Relaxed surfaces of CaSb2La2 (I4/mmm)

Miller indices refer to the conventional cell with roughly a = 4.6 Å, c = 30.4 Å. A slab's termination, or an adsorbate's site, needn't be the most stable one. Unless it was free, the lattice is the bulk crystal's, which may come from another functional.

A (110) slab (8 Ca, 16 La and 16 Sb atoms, net moment 1.2 μB), relaxed in r2SCAN+rVV10 with the first 18 atoms held:
40
Lattice="6.5948 0 0 -3.2974 15.2585 0 0 0 28.8296" pbc="T T F"
Sb 3.297 2.346 12.766
La 0 3.036 12.766
La 3.297 5.966 12.766
Sb 0 6.109 12.766
Sb 3.297 9.149 12.766
La 0 9.292 12.766
La 3.297 12.222 12.766
Sb 0 12.912 12.766
Ca 1.649 0 14.415
Ca 4.946 0 14.415
Sb 0 2.346 16.064
La 3.297 3.036 16.064
La 0 5.966 16.064
Sb 3.297 6.109 16.064
Sb 0 9.149 16.064
La 3.297 9.292 16.064
La 0 12.222 16.064
Sb 3.297 12.912 16.064
Ca -2.327 15.257 7.734
Sb 3.299 6.084 9.405
Sb 0.002 9.185 9.408
Sb 0.02 2.479 9.461
Sb 3.319 12.787 9.462
La 3.301 3.02 9.597
La 3.304 9.268 9.649
La 0.007 12.26 9.575
La 0.006 5.997 9.651
Ca 1.655 15.254 10.759
Ca -1.682 15.253 11.078
Ca 1.615 15.253 17.751
Ca -1.642 15.254 18.07
La 0.004 3.02 19.233
La 3.304 5.997 19.179
La 0.006 9.268 19.181
La 3.304 12.26 19.254
Sb 3.318 2.479 19.368
Sb 0.002 6.084 19.425
Sb 3.299 9.185 19.422
Sb 0.022 12.787 19.368
Ca 0.97 15.257 21.096

A (110) slab (8 Ca, 16 La and 16 Sb atoms, net moment 1.6 μB), relaxed in r2SCAN+rVV10 with the first 20 atoms held:
40
Lattice="6.5948 0 0 -3.2974 15.2585 0 0 0 27.1809" pbc="T T F"
Ca 1.649 0 11.117
Ca 4.946 0 11.117
Sb 3.297 2.346 12.766
La 0 3.036 12.766
La 3.297 5.966 12.766
Sb 0 6.109 12.766
Sb 3.297 9.149 12.766
La 0 9.292 12.766
La 3.297 12.222 12.766
Sb 0 12.912 12.766
Ca 1.649 0 14.415
Ca 4.946 0 14.415
Sb 0 2.346 16.064
La 3.297 3.036 16.064
La 0 5.966 16.064
Sb 3.297 6.109 16.064
Sb 0 9.149 16.064
La 3.297 9.292 16.064
La 0 12.222 16.064
Sb 3.297 12.912 16.064
Ca -1.672 15.245 7.621
Ca 1.672 15.245 7.621
Sb 0 2.327 9.448
Sb 3.297 6.093 9.406
Sb 0 9.172 9.408
Sb 3.297 12.929 9.452
La 3.297 3.009 9.561
La 0 5.995 9.649
La 0 12.259 9.55
La 3.297 9.27 9.65
Ca -1.58 15.257 18.033
Ca 1.58 15.257 18.033
La 0 3.064 19.217
La 3.297 5.973 19.179
La 0 9.285 19.179
La 3.297 12.195 19.218
Sb 3.297 2.55 19.301
Sb 0 12.706 19.303
Sb 0 6.097 19.41
Sb 3.297 9.161 19.406

A (001) slab (2 Ca, 4 La and 4 Sb atoms, net moment 1.1 μB), relaxed in r2SCAN+rVV10 with the first 2 atoms held:
10
Lattice="4.6632 0 0 0 4.6632 0 0 0 27.9682" pbc="T T F"
Sb 2.332 2.332 13.202
La 0 0 13.892
La 0 0 7.764
Sb 2.332 2.332 8.471
Ca 2.332 0 10.802
Ca 0 2.332 10.802
La 2.332 2.332 16.926
Sb 0 0 16.974
La 0 0 20.117
Sb 2.332 2.332 20.189

A (112) slab (8 Ca, 16 La and 16 Sb atoms), relaxed in r2SCAN+rVV10:
40
Lattice="6.5948 0 0 0 15.6107 0 0 0 27.5409" pbc="T T F"
Sb 0 2.415 7.932
La 3.297 2.934 8.129
Sb 3.297 5.969 8.598
Ca 1.624 15.26 8.6
Ca 4.971 15.26 8.6
La 0 5.8 8.82
Sb 0 8.985 9.205
La 3.297 9.024 9.484
La 0 11.984 9.972
Sb 3.297 12.66 9.975
Sb 3.297 1.613 11.05
La 0 2.239 11.208
La 3.297 5.121 11.837
Sb 0 5.264 11.907
Ca 1.662 14.578 12.078
Ca 4.933 14.578 12.078
Sb 3.297 8.254 12.517
La 0 8.424 12.501
La 3.297 11.287 13.134
Sb 0 11.942 13.265
Sb 0 0.882 14.276
La 3.297 1.538 14.407
La 0 4.401 15.04
Sb 3.297 4.57 15.024
Ca 1.662 13.858 15.463
Ca 4.933 13.858 15.463
Sb 0 7.561 15.634
La 3.297 7.704 15.704
La 0 10.586 16.333
Sb 3.297 11.212 16.49
Sb 3.297 0.165 17.566
La 0 0.841 17.569
La 3.297 3.801 18.056
Sb 0 3.839 18.336
La 0 7.025 18.72
Sb 3.297 6.856 18.943
Ca 1.624 13.176 18.941
Ca 4.971 13.176 18.941
La 3.297 9.891 19.412
Sb 0 10.41 19.609

A (114) slab (8 Ca, 16 La and 16 Sb atoms, net moment 1.2 μB), relaxed in r2SCAN+rVV10 with the first 14 atoms held:
40
Lattice="6.5948 0 0 3.2974 16.6227 0 0 0 28.9124" pbc="T T F"
La 3.297 4.169 12.283
Sb 6.595 4.3 12.34
Sb 3.297 7.09 13.546
La 6.595 7.221 13.603
Sb 3.297 16.16 13.874
La 3.297 0.171 14.147
Ca 4.946 13.352 14.456
Ca 8.244 13.352 14.456
La 3.297 9.911 14.765
Sb 6.595 10.544 15.039
La 6.595 2.86 15.31
Sb 3.297 2.991 15.367
Sb 6.595 5.782 16.573
La 3.297 5.913 16.629
Sb 6.595 2.372 7.948
Ca 4.931 16.249 8.082
Ca 8.259 16.249 8.082
La 3.297 2.815 8.266
Sb 3.297 5.684 9.282
La 6.595 5.449 9.436
Sb 6.595 8.458 10.477
La 3.297 8.479 10.745
Sb 3.297 0.89 10.863
La 6.595 1.455 11.145
Ca 4.932 14.629 11.226
Ca 8.257 14.629 11.226
La 6.595 11.183 11.857
Sb 3.297 11.859 11.999
Sb 6.595 14.811 16.929
La 3.297 15.459 17.073
Ca 4.935 12.022 17.771
Ca 8.255 12.022 17.771
La 6.595 8.639 17.874
Sb 3.297 9.181 17.94
La 3.297 1.678 18.2
Sb 6.595 1.606 18.427
La 6.595 4.646 19.517
Sb 3.297 4.532 19.631
La 3.297 7.475 20.633
Sb 6.595 7.564 20.861
